Relaxed surfaces of Ag3Sn (Amm2)

Miller indices refer to the conventional cell with roughly a = 9.7 Å, b = 9.0 Å, c = 5.2 Å. A slab's termination, or an adsorbate's site, needn't be the most stable one. Unless it was free, the lattice is the bulk crystal's, which may come from another functional.

A (100) slab (9 Ag and 3 Sn atoms), relaxed in RPBE with the first 6 atoms held:
12
Lattice="5.2967 0 0 2.6167 4.6052 0 0 0 21.8958" pbc="T T F"
Sn 4.35 1.627 5.931
Ag 1.723 0.062 5.995
Ag 7.008 3.138 5.995
Ag 2.544 1.586 8.418
Ag 5.277 3.177 8.418
Ag 2.619 4.602 8.418
Sn 4.393 1.553 10.812
Ag 1.722 0.038 10.882
Ag 7.03 3.127 10.882
Ag 2.626 1.512 13.352
Ag 5.301 3.069 13.352
Sn 2.646 4.555 13.563

A (100) slab (9 Ag and 3 Sn atoms), relaxed in RPBE with the first 6 atoms held:
12
Lattice="5.2967 0 0 2.6167 4.6052 0 0 0 21.8958" pbc="T T F"
Sn 2.628 4.585 5.853
Ag 2.607 1.542 6.028
Ag 5.284 3.1 6.028
Ag 1.764 0.046 8.51
Ag 7.002 3.095 8.51
Sn 4.359 1.611 8.583
Ag 5.258 0.067 10.984
Ag 2.607 1.596 10.977
Ag 5.238 3.127 10.977
Ag 1.711 0.085 13.377
Ag 6.994 3.159 13.377
Sn 4.339 1.646 13.498

A (100) slab with S added as an adsorbate (27 Ag, 1 S and 9 Sn atoms), relaxed in RPBE with the first 18 atoms held:
37
Lattice="7.9134 4.6052 0 -0.0633 9.2104 0 0 0 21.8958" pbc="T T F"
Sn 2.628 4.585 5.853
Sn -0.052 9.19 5.853
Sn 5.245 9.19 5.853
Ag 2.607 1.542 6.028
Ag -0.012 3.1 6.028
Ag 5.284 3.1 6.028
Ag 5.224 6.147 6.028
Ag 2.604 7.705 6.028
Ag 7.841 10.752 6.028
Ag 1.705 3.095 8.51
Ag 4.38 4.652 8.51
Ag 4.322 7.7 8.51
Ag 1.7 9.257 8.51
Ag 6.997 9.257 8.51
Ag 6.938 12.305 8.51
Sn 1.679 6.216 8.583
Sn 6.976 6.216 8.583
Sn 4.296 10.821 8.583
Ag 2.634 4.575 10.916
Ag 2.59 1.559 11.024
Ag 5.279 3.124 11.024
Ag 5.206 6.22 10.964
Ag 2.525 7.76 11.024
Ag 7.847 7.757 10.964
Ag 5.191 9.283 10.978
Ag 7.833 10.848 11.024
Ag 7.871 4.678 11.079
Ag 4.33 7.799 13.335
Ag 6.907 9.299 13.335
Ag 1.659 3.173 13.391
Ag 4.335 4.73 13.391
Sn 1.724 6.138 13.414
Sn 6.908 6.333 13.499
Ag 1.722 9.451 13.519
Ag 6.758 12.382 13.519
Sn 4.243 10.912 13.555
S 0.8 7.728 15.141

A (100) slab with S added as an adsorbate (27 Ag, 1 S and 9 Sn atoms), relaxed in RPBE with the first 18 atoms held:
37
Lattice="7.9134 4.6052 0 -0.0633 9.2104 0 0 0 21.8958" pbc="T T F"
Sn 2.628 4.585 5.853
Sn -0.052 9.19 5.853
Sn 5.245 9.19 5.853
Ag 2.607 1.542 6.028
Ag -0.012 3.1 6.028
Ag 5.284 3.1 6.028
Ag 5.224 6.147 6.028
Ag 2.604 7.705 6.028
Ag 7.841 10.752 6.028
Ag 1.705 3.095 8.51
Ag 4.38 4.652 8.51
Ag 4.322 7.7 8.51
Ag 1.7 9.257 8.51
Ag 6.997 9.257 8.51
Ag 6.938 12.305 8.51
Sn 1.679 6.216 8.583
Sn 6.976 6.216 8.583
Sn 4.296 10.821 8.583
Ag 2.579 4.671 10.926
Ag 2.576 1.575 10.977
Ag 5.272 3.144 10.977
Ag 5.188 6.199 10.972
Ag 2.527 7.783 11.007
Ag 7.873 7.762 10.972
Ag 5.211 9.249 10.967
Ag 7.811 10.859 11.007
Ag 7.864 4.69 11.063
Ag 1.699 3.184 13.307
Ag 4.306 4.7 13.307
Ag 4.259 7.778 13.398
Ag 6.96 9.349 13.398
Sn 4.29 10.832 13.421
Sn 1.682 6.211 13.453
Sn 6.841 6.448 13.535
Ag 1.768 9.322 13.465
Ag 6.849 12.279 13.465
S 7.828 4.752 15.113
